Relaxed structures: Pbam Y4C5(010) on P63/mmc BN(0001)

3 cells of Y4C5(010) on 14 of BN(0001), with [100] along [5-4-10]; the film is strained by +4.4% and +0.8% in the plane and −0.8% along its normal. The learned potential PET-MAD placed the film on the substrate, for up to three pairs of terminations. DFT then relaxed up to 6 Å on each side of the interface, with the rest of the substrate held and the rest of the film rigid, and the same atoms of each slab alone.

The interface (84 B, 30 C, 84 N and 24 Y atoms), relaxed in r2SCAN+rVV10:
222
Lattice="-1.2511 6.5011 0 -11.2603 -2.1671 0 0 0 43.2" pbc="T T F"
N -9.993 -1.444 6.956
B -11.244 -0.722 6.957
B -8.741 -0.722 6.957
B -6.239 -0.722 6.957
N -11.244 0.723 6.956
N -8.742 0.723 6.956
N -6.239 0.723 6.956
N -3.737 0.723 6.956
N -1.235 0.723 6.956
B -9.992 1.445 6.957
B -7.49 1.445 6.957
B -4.988 1.445 6.957
B -2.486 1.445 6.957
N -9.993 2.89 6.956
N -7.49 2.89 6.956
N -4.988 2.89 6.956
N -2.486 2.89 6.956
B -11.244 3.612 6.957
B -8.741 3.612 6.957
B -6.239 3.612 6.957
B -3.737 3.612 6.957
B -1.234 3.612 6.957
N -8.742 5.057 6.956
N -6.239 5.057 6.956
N -3.737 5.057 6.956
N -1.235 5.057 6.956
B -4.988 5.779 6.957
B -2.486 5.779 6.957
B -10.019 -1.454 10.28
N -11.27 -0.732 10.279
N -8.768 -0.731 10.279
N -6.266 -0.732 10.279
B -11.27 0.713 10.28
B -8.768 0.713 10.28
B -6.265 0.713 10.28
B -3.763 0.713 10.28
B -1.261 0.713 10.28
N -10.019 1.436 10.279
N -7.517 1.436 10.279
N -5.014 1.436 10.279
N -2.512 1.436 10.279
B -10.019 2.88 10.28
B -7.516 2.88 10.28
B -5.014 2.88 10.28
B -2.512 2.88 10.28
N -11.27 3.603 10.279
N -8.768 3.603 10.279
N -6.266 3.603 10.279
N -3.763 3.603 10.279
N -1.261 3.603 10.279
B -8.768 5.047 10.28
B -6.265 5.047 10.28
B -3.763 5.047 10.28
B -1.261 5.047 10.28
N -5.014 5.77 10.279
N -2.512 5.77 10.279
N -10.009 -1.445 13.648
N -7.507 -1.445 13.648
B -11.26 -0.722 13.648
B -8.758 -0.722 13.648
B -6.256 -0.722 13.648
B -3.753 -0.722 13.648
N -11.26 0.722 13.648
N -8.758 0.722 13.648
N -6.256 0.722 13.648
N -3.753 0.722 13.648
N -1.251 0.722 13.648
B -10.009 1.445 13.648
B -7.507 1.445 13.648
B -5.005 1.445 13.648
B -2.502 1.445 13.648
N -10.009 2.889 13.648
N -7.507 2.889 13.648
N -5.005 2.889 13.648
N -2.502 2.889 13.648
B -11.26 3.612 13.648
B -8.758 3.612 13.648
B -6.256 3.612 13.648
B -3.753 3.612 13.648
B -1.251 3.612 13.648
N -6.256 5.056 13.648
N -3.753 5.056 13.648
N -1.251 5.056 13.648
B -2.502 5.779 13.648
B -10.009 -1.445 16.884
B -7.507 -1.445 16.884
N -11.26 -0.722 16.884
N -8.758 -0.722 16.884
N -6.256 -0.722 16.884
N -3.753 -0.722 16.884
B -11.26 0.722 16.884
B -8.758 0.722 16.884
B -6.256 0.722 16.884
B -3.753 0.722 16.884
B -1.251 0.722 16.884
N -10.009 1.445 16.884
N -7.507 1.445 16.884
N -5.005 1.445 16.884
N -2.502 1.445 16.884
B -10.009 2.889 16.884
B -7.507 2.889 16.884
B -5.005 2.889 16.884
B -2.502 2.889 16.884
N -11.26 3.612 16.884
N -8.758 3.612 16.884
N -6.256 3.612 16.884
N -3.753 3.612 16.884
N -1.251 3.612 16.884
B -6.256 5.056 16.884
B -3.753 5.056 16.884
B -1.251 5.056 16.884
N -2.502 5.779 16.884
B -11.262 -0.735 20.135
N -11.261 0.71 20.145
N -3.755 0.712 20.126
N -1.256 0.715 20.117
B -5.007 1.436 20.139
B -2.508 1.439 20.105
N -5.01 2.878 20.119
N -2.504 2.883 20.097
B -3.761 3.602 20.109
B -1.251 3.601 20.114
N -3.755 5.048 20.096
N -1.255 5.045 20.121
B -5.008 5.767 20.126
B -2.505 5.77 20.106
N -10.01 -1.453 20.162
B -8.757 -0.732 20.184
B -6.258 -0.729 20.183
N -8.763 0.713 20.194
N -6.258 0.717 20.181
B -10.011 1.439 20.171
B -7.51 1.438 20.189
N -10.013 2.882 20.176
N -7.509 2.88 20.175
B -11.264 3.602 20.152
B -8.758 3.601 20.188
B -6.26 3.603 20.157
N -8.759 5.046 20.192
N -6.26 5.049 20.154
N -3.773 3.584 23.061
B -2.534 2.885 23.23
B -3.769 5.023 23.209
B -1.259 0.688 23.314
N -1.262 3.587 23.337
B -1.254 5.043 23.334
N -5.005 5.761 23.323
N -2.509 5.753 23.261
B -10.012 -1.472 23.441
N -11.277 -0.738 23.432
B -11.258 0.716 23.393
B -8.746 0.707 23.427
N -2.505 1.431 23.39
B -5.015 2.894 23.393
N -11.268 3.593 23.41
B -6.258 5.021 23.413
N -6.258 -0.752 23.475
N -8.769 -0.744 23.454
B -3.765 0.691 23.451
N -10.007 1.43 23.481
B -9.996 2.894 23.53
N -6.243 3.597 23.496
B -8.759 5.018 23.54
B -6.274 0.68 23.591
N -5.004 1.43 23.635
N -7.523 1.395 23.663
N -8.773 3.602 23.691
B -7.467 2.887 24.091
C -7.229 2.861 25.747
Y -1.447 2.078 25.885
C -3.519 3.436 25.905
Y -8.79 0.917 26.134
Y -4.974 1.572 26.393
C -11.367 1.663 26.443
C -10.322 -0.987 26.848
C -6.532 -0.282 26.817
C -2.731 0.273 26.917
C -10.538 2.514 26.935
C -7.071 2.947 27.041
C -3.344 3.572 27.173
Y -5.513 4.827 27.486
Y -1.708 5.473 27.457
Y -9.163 4.242 27.555
C -10.298 -0.691 28.102
C -6.586 0.156 28.054
C -2.857 0.861 28.082
Y -10.658 1.553 29.346
Y -6.939 2.295 29.379
Y -3.174 2.971 29.442
C -5.361 4.266 29.828
C -1.571 4.932 29.794
C -9.115 3.537 29.861
Y -10.033 -1.801 30.368
Y -6.269 -1.042 30.373
Y -2.513 -0.36 30.351
C -10.479 0.559 31.701
C -6.725 1.281 31.701
C -2.972 2.003 31.701
Y -8.975 2.85 32.194
Y -5.221 3.572 32.194
Y -1.468 4.295 32.194
C -11.157 4.069 32.657
C -7.403 4.791 32.657
C -3.65 5.513 32.657
C -10.539 0.872 32.993
C -6.786 1.594 32.993
C -3.033 2.316 32.993
Y -8.347 -0.408 33.34
Y -4.593 0.314 33.34
Y -0.84 1.036 33.34
C -11.134 3.961 33.993
C -7.381 4.684 33.993
C -3.627 5.406 33.993
Y -10.659 1.488 35.238
Y -6.906 2.21 35.238
Y -3.152 2.933 35.238
C -8.479 0.258 35.641
C -4.725 0.981 35.641
C -0.972 1.703 35.641
Y -10.082 -1.523 36.146
Y -6.329 -0.801 36.146
Y -2.575 -0.079 36.146

The strained slab of Pbam Y4C5(010) alone (30 C and 24 Y atoms), relaxed in r2SCAN+rVV10:
54
Lattice="-1.2511 6.5011 0 -11.2603 -2.1671 0 0 0 24" pbc="T T F"
C -10.701 1.707 6.802
C -6.948 2.429 6.803
C -3.194 3.152 6.803
Y -8.516 0.619 7.407
Y -4.763 1.342 7.407
Y -1.009 2.064 7.408
C -10.699 1.957 8.071
C -6.946 2.68 8.071
C -3.192 3.402 8.071
C -10.072 -1.36 8.186
C -6.319 -0.638 8.186
C -2.566 0.084 8.186
Y -9.127 3.87 8.506
Y -5.373 4.593 8.506
Y -1.62 5.315 8.506
C -10.237 -0.554 9.204
C -6.483 0.168 9.204
C -2.73 0.89 9.204
Y -10.611 1.479 10.466
Y -6.857 2.201 10.466
Y -3.104 2.923 10.466
C -9.047 3.457 10.86
C -5.294 4.18 10.86
C -1.541 4.902 10.86
Y -9.969 -1.873 11.379
Y -6.216 -1.151 11.379
Y -2.463 -0.429 11.379
C -10.429 0.519 12.747
C -6.676 1.241 12.747
C -2.922 1.964 12.747
Y -8.925 2.81 13.241
Y -5.172 3.533 13.241
Y -1.418 4.255 13.241
C -11.107 4.029 13.704
C -7.354 4.751 13.704
C -3.6 5.473 13.704
C -10.49 0.832 14.039
C -6.736 1.554 14.039
C -2.983 2.276 14.039
Y -8.297 -0.448 14.386
Y -4.544 0.274 14.386
Y -0.79 0.996 14.386
C -11.085 3.921 15.039
C -7.331 4.644 15.039
C -3.578 5.366 15.039
Y -10.61 1.448 16.284
Y -6.856 2.17 16.284
Y -3.103 2.893 16.284
C -8.429 0.219 16.687
C -4.676 0.941 16.687
C -0.922 1.663 16.687
Y -10.033 -1.563 17.192
Y -6.279 -0.841 17.192
Y -2.526 -0.118 17.192

The strained slab of Pbam Y4C5(010) alone (30 C and 24 Y atoms), relaxed in r2SCAN+rVV10:
54
Lattice="-1.2511 6.5011 0 -11.2603 -2.1671 0 0 0 24" pbc="T T F"
Y -8.819 -0.919 6.789
Y -5.065 -0.188 6.787
Y -1.306 0.53 6.789
C -11.673 3.81 7.259
C -7.92 4.54 7.259
C -4.169 5.263 7.259
Y -9.496 2.602 7.703
Y -5.744 3.334 7.702
Y -1.99 4.05 7.701
C -9.007 0.078 8.962
C -5.258 0.816 8.963
C -1.502 1.519 8.963
Y -10.557 -1.992 9.583
Y -6.805 -1.269 9.581
Y -3.048 -0.546 9.58
C -9.61 3.208 9.983
C -5.858 3.932 9.982
C -2.106 4.652 9.983
C -9.006 0.055 10.298
C -5.251 0.776 10.297
C -1.496 1.501 10.299
Y -11.177 1.233 10.745
Y -7.424 1.956 10.744
Y -3.671 2.678 10.744
C -9.701 3.693 11.212
C -5.949 4.407 11.213
C -2.199 5.138 11.212
Y -8.887 -0.552 12.605
Y -5.134 0.171 12.605
Y -1.381 0.893 12.605
C -11.058 0.614 13.127
C -7.305 1.336 13.127
C -3.551 2.058 13.127
Y -9.496 2.611 13.515
Y -5.742 3.333 13.515
Y -1.989 4.055 13.515
C -9.881 4.644 14.788
C -6.127 5.366 14.788
C -2.374 6.088 14.788
Y -10.981 0.213 15.503
Y -7.227 0.936 15.503
Y -3.474 1.658 15.503
C -8.797 -1.03 15.808
C -5.043 -0.307 15.808
C -1.29 0.415 15.808
C -9.413 2.188 15.924
C -5.66 2.911 15.924
C -1.906 3.633 15.924
Y -11.609 3.475 16.422
Y -7.856 4.197 16.422
Y -4.102 4.92 16.422
C -9.463 2.44 17.187
C -5.71 3.162 17.187
C -1.956 3.884 17.187
